Relaxed crystal structures

GdPtSn (Pnma), relaxed in r2SCAN:
{"group": "Pnma", "cell": {"a": 7.286, "b": 4.57, "c": 8.012}, "sites": [["Gd", "4c", 0.0124, 0.25, 0.195], ["Pt", "4c", 0.2851, 0.25, 0.9092], ["Sn", "4c", 0.1762, 0.25, 0.5841]]}

GdPtSi (Pnma), relaxed in r2SCAN:
{"group": "Pnma", "cell": {"a": 7.104, "b": 4.306, "c": 7.46}, "sites": [["Gd", "4c", 0.0041, 0.25, 0.2005], ["Pt", "4c", 0.3009, 0.25, 0.9147], ["Si", "4c", 0.1854, 0.25, 0.5868]]}

ScPtSi (Pnma), relaxed in PBE:
{"group": "Pnma", "cell": {"a": 6.618, "b": 4.155, "c": 7.325}, "sites": [["Sc", "4c", 0.0009, 0.25, 0.1999], ["Pt", "4c", 0.3008, 0.25, 0.9162], ["Si", "4c", 0.1929, 0.25, 0.5933]]}

ScPtSi (P-62m), relaxed in r2SCAN:
{"group": "P-62m", "cell": {"a": 6.488, "c": 3.999}, "sites": [["Sc", "3g", 0.5721, 0, 0.5], ["Pt", "3f", 0.2516, 0, 0], ["Si", "2c", "1/3", "2/3", 0], ["Si", "1b", 0, 0, 0.5]]}

ScPtC (P42/mmc), relaxed in r2SCAN:
{"group": "P4_2/mmc", "cell": {"a": 3.772, "c": 6.354}, "sites": [["Sc", "2e", 0, 0, 0.25], ["Pt", "2b", 0.5, 0.5, 0], ["C", "2c", 0, 0.5, 0]]}
